Relaxed crystal structures

ScRh4Zn3 (R-3m), relaxed in r2SCAN:
{"group": "R-3m", "cell": {"a": 4.301, "c": 21.009}, "sites": [["Sc", "3a", 0, 0, 0], ["Rh", "6c", 0, 0, 0.1276], ["Rh", "6c", 0, 0, 0.378], ["Zn", "3b", 0, 0, 0.5], ["Zn", "6c", 0, 0, 0.2503]]}

Cu4Zn3Al (R-3m), relaxed in r2SCAN:
{"group": "R-3m", "cell": {"a": 4.139, "c": 20.273}, "sites": [["Al", "3a", 0, 0, 0], ["Cu", "6c", 0, 0, 0.1249], ["Cu", "6c", 0, 0, 0.3749], ["Zn", "3b", 0, 0, 0.5], ["Zn", "6c", 0, 0, 0.2496]]}

Cu4Zn3Si (R-3m), relaxed in r2SCAN:
{"group": "R-3m", "cell": {"a": 4.111, "c": 20.216}, "sites": [["Si", "3a", 0, 0, 0], ["Cu", "6c", 0, 0, 0.121], ["Cu", "6c", 0, 0, 0.3722], ["Zn", "3b", 0, 0, 0.5], ["Zn", "6c", 0, 0, 0.2451]]}

Cu4BeZn3 (P4/mmm), relaxed in r2SCAN:
{"group": "P4/mmm", "cell": {"a": 2.723, "c": 12.635}, "sites": [["Be", "1a", 0, 0, 0], ["Cu", "2h", 0.5, 0.5, 0.1019], ["Zn", "2g", 0, 0, 0.2347], ["Cu", "2h", 0.5, 0.5, 0.3678], ["Zn", "1b", 0, 0, 0.5]]}

Au4Zn3Al (R-3m), relaxed in r2SCAN:
{"group": "R-3m", "cell": {"a": 4.457, "c": 21.896}, "sites": [["Al", "3a", 0, 0, 0], ["Au", "6c", 0, 0, 0.1228], ["Au", "6c", 0, 0, 0.3729], ["Zn", "3b", 0, 0, 0.5], ["Zn", "6c", 0, 0, 0.2471]]}

Cu4Zn3Ga (R-3m), relaxed in r2SCAN:
{"group": "R-3m", "cell": {"a": 4.143, "c": 20.316}, "sites": [["Ga", "3a", 0, 0, 0], ["Cu", "6c", 0, 0, 0.1244], ["Cu", "6c", 0, 0, 0.3747], ["Zn", "3b", 0, 0, 0.5], ["Zn", "6c", 0, 0, 0.248]]}
